Relaxed structures: Fm-3m CaF2(110) on Pnma Sb2Se3(101)

3 cells of CaF2(110) on 1 of Sb2Se3(101), with [1-10] along [010]; the film is strained by +4.0% and +2.6% in the plane and −3.1% along its normal. The learned potential PET-MAD placed the film on the substrate, for up to three pairs of terminations. DFT then relaxed up to 6 Å on each side of the interface, with the rest of the substrate held and the rest of the film rigid, and the same atoms of each slab alone.

The interface (30 Ca, 60 F, 24 Sb and 36 Se atoms), relaxed in r2SCAN+rVV10:
150
Lattice="3.9915 0 0 0 16.7098 0 0 0 57.6" pbc="T T F"
Se 2.996 14.915 6.792
Se 0.998 11.791 8.05
Sb 1.002 14.415 8.45
Se 0.988 8.284 8.489
Sb 2.983 6.592 8.949
Se 0.995 4.117 9.913
Sb 2.994 11.035 9.877
Sb 2.987 1.997 10.528
Se 2.996 13.41 10.887
Se 0.995 0.184 11.252
Se 2.987 6.963 11.546
Se 1.001 10.396 12.061
Sb 0.987 5.099 12.292
Se 2.994 2.97 12.923
Sb 0.998 12.845 12.939
Sb 0.998 0.626 13.903
Se 2.994 15.548 14.066
Sb 2.994 9.497 14.404
Se 2.994 12.143 14.781
Se 2.994 6.311 14.975
Se 0.998 9.389 16.196
Se 0.998 3.556 16.39
Sb 0.998 6.202 16.767
Se 0.998 0.151 17.105
Sb 2.994 15.073 17.268
Sb 2.994 2.855 18.233
Se 0.998 12.729 18.248
Sb 2.994 10.597 18.864
Se 2.994 5.293 19.14
Se 0.998 8.777 19.621
Se 2.994 15.53 19.901
Se 0.998 2.304 20.382
Sb 0.998 13.71 20.658
Sb 0.998 4.742 21.29
Se 2.994 11.578 21.274
Sb 0.998 9.234 22.254
Se 2.994 7.446 22.417
Sb 2.994 1.395 22.755
Se 2.994 4.041 23.132
Se 2.994 14.918 23.326
Se 0.998 1.286 24.547
Se 0.998 12.164 24.742
Sb 0.998 14.809 25.119
Se 0.998 8.759 25.456
Sb 2.994 6.971 25.619
Sb 2.994 11.462 26.584
Se 1.181 4.465 26.851
Sb 3.202 2.365 27.625
Se 2.986 13.824 27.632
Se 3.138 7.336 28.276
Se 1.232 0.593 28.491
Se 0.915 10.754 28.524
Sb 1.173 5.562 29.187
Sb 0.83 13.009 29.8
Se 3.165 3.513 29.947
Sb 2.851 9.502 30.466
Sb 1.368 0.888 31.166
Se 3.352 15.835 31.161
Se 2.977 12.057 31.531
Se 0.776 8.301 31.774
F 1.587 0.297 33.754
F 1.837 3.173 33.966
F 1.868 5.762 34.071
F 1.787 14.367 34.146
Ca 3.848 4.506 34.182
F 1.848 11.353 34.168
Ca 3.783 15.502 34.17
F 2.012 8.801 34.334
Ca 3.954 10.022 34.306
F 3.735 0.292 35.835
Ca 1.784 1.69 35.771
F 3.816 3.029 35.882
Ca 1.906 7.233 35.92
Ca 1.834 12.8 35.907
F 3.869 5.842 35.96
F 3.937 8.556 36.05
F 3.845 11.459 36.021
F 3.812 14.161 35.974
F 1.796 0.281 37.72
F 1.832 3.055 37.737
Ca 3.84 4.439 37.812
F 1.855 5.791 37.803
F 1.885 8.649 37.83
Ca 3.857 10.014 37.843
F 1.849 11.398 37.812
F 1.825 14.253 37.803
Ca 3.809 15.597 37.802
F 3.838 0.295 39.653
Ca 1.841 1.664 39.653
F 3.837 3.032 39.653
F 3.838 5.865 39.653
Ca 1.841 7.234 39.653
F 3.837 8.602 39.653
F 3.838 11.435 39.653
Ca 1.841 12.804 39.653
F 3.837 14.172 39.653
F 1.842 0.247 41.513
F 1.842 3.08 41.512
Ca 3.837 4.449 41.513
F 1.842 5.817 41.513
F 1.842 8.65 41.512
Ca 3.837 10.019 41.513
F 1.842 11.387 41.513
F 1.842 14.22 41.512
Ca 3.837 15.588 41.513
F 3.838 0.295 43.372
Ca 1.841 1.664 43.373
F 3.837 3.032 43.373
F 3.838 5.865 43.372
Ca 1.841 7.234 43.373
F 3.837 8.602 43.373
F 3.838 11.435 43.372
Ca 1.841 12.804 43.373
F 3.837 14.172 43.373
F 1.842 0.247 45.233
F 1.842 3.08 45.232
Ca 3.837 4.449 45.232
F 1.842 5.817 45.233
F 1.842 8.65 45.232
Ca 3.837 10.019 45.232
F 1.842 11.387 45.233
F 1.842 14.22 45.232
Ca 3.837 15.588 45.232
F 3.838 0.292 47.104
Ca 1.841 1.664 47.062
F 3.838 3.035 47.103
F 3.838 5.862 47.104
Ca 1.841 7.234 47.062
F 3.838 8.605 47.103
F 3.838 11.432 47.104
Ca 1.841 12.804 47.062
F 3.838 14.175 47.103
F 1.845 0.239 48.928
F 1.846 3.089 48.927
F 1.845 5.809 48.928
F 1.846 8.659 48.927
F 1.845 11.379 48.928
F 1.846 14.229 48.927
Ca 3.839 4.449 49.043
Ca 3.839 10.018 49.043
Ca 3.839 15.588 49.043
Ca 1.843 1.663 50.643
Ca 1.843 7.233 50.643
Ca 1.843 12.803 50.643
F 3.84 0.378 50.827
F 3.84 2.948 50.82
F 3.84 5.948 50.827
F 3.84 8.518 50.82
F 3.84 11.518 50.827
F 3.84 14.088 50.82

The strained slab of Fm-3m CaF2(110) alone (30 Ca and 60 F atoms), relaxed in r2SCAN+rVV10:
90
Lattice="3.9915 0 0 0 16.7098 0 0 0 30.24" pbc="T T F"
F 1.847 0.176 6.756
F 1.847 3.17 6.755
F 1.846 5.746 6.756
F 1.846 8.74 6.755
F 1.845 11.316 6.756
F 1.847 14.31 6.755
Ca 3.843 4.458 6.914
Ca 3.841 10.028 6.914
Ca 3.842 15.598 6.914
Ca 1.846 1.673 8.525
Ca 1.845 7.243 8.525
Ca 1.844 12.813 8.525
F 3.842 0.311 8.632
F 3.842 3.035 8.632
F 3.842 5.881 8.632
F 3.842 8.605 8.632
F 3.841 11.451 8.632
F 3.842 14.175 8.632
F 1.846 0.26 10.461
F 1.846 3.088 10.462
Ca 3.841 4.459 10.499
F 1.846 5.83 10.461
F 1.846 8.658 10.462
Ca 3.84 10.028 10.498
F 1.845 11.4 10.461
F 1.846 14.228 10.462
Ca 3.842 15.598 10.499
F 3.841 0.305 12.329
Ca 1.845 1.674 12.33
F 3.841 3.042 12.33
F 3.841 5.875 12.329
Ca 1.845 7.244 12.33
F 3.841 8.612 12.33
F 3.841 11.445 12.329
Ca 1.845 12.814 12.33
F 3.841 14.182 12.33
F 1.845 0.257 14.19
F 1.845 3.091 14.189
Ca 3.84 4.459 14.19
F 1.845 5.827 14.19
F 1.845 8.66 14.189
Ca 3.84 10.029 14.19
F 1.845 11.397 14.19
F 1.845 14.23 14.189
Ca 3.84 15.598 14.19
F 3.841 0.305 16.049
Ca 1.845 1.674 16.049
F 3.841 3.042 16.05
F 3.841 5.875 16.049
Ca 1.845 7.244 16.049
F 3.841 8.612 16.05
F 3.841 11.445 16.049
Ca 1.845 12.814 16.049
F 3.841 14.182 16.05
F 1.845 0.257 17.91
F 1.845 3.091 17.909
Ca 3.84 4.459 17.909
F 1.845 5.827 17.91
F 1.845 8.66 17.909
Ca 3.84 10.029 17.909
F 1.845 11.397 17.91
F 1.845 14.23 17.909
Ca 3.84 15.598 17.909
Ca 1.844 1.674 19.739
Ca 1.844 7.244 19.739
Ca 1.844 12.814 19.739
F 3.842 0.302 19.78
F 3.841 3.045 19.78
F 3.842 5.872 19.78
F 3.841 8.615 19.78
F 3.842 11.442 19.78
F 3.841 14.185 19.78
F 1.848 0.249 21.605
F 1.849 3.099 21.604
F 1.848 5.819 21.605
F 1.849 8.669 21.604
F 1.848 11.389 21.605
F 1.849 14.239 21.604
Ca 3.842 4.458 21.72
Ca 3.842 10.028 21.72
Ca 3.842 15.598 21.72
Ca 1.847 1.673 23.32
Ca 1.847 7.243 23.32
Ca 1.847 12.813 23.32
F 3.843 0.388 23.504
F 3.844 2.958 23.497
F 3.843 5.958 23.504
F 3.844 8.528 23.497
F 3.843 11.528 23.504
F 3.844 14.098 23.497
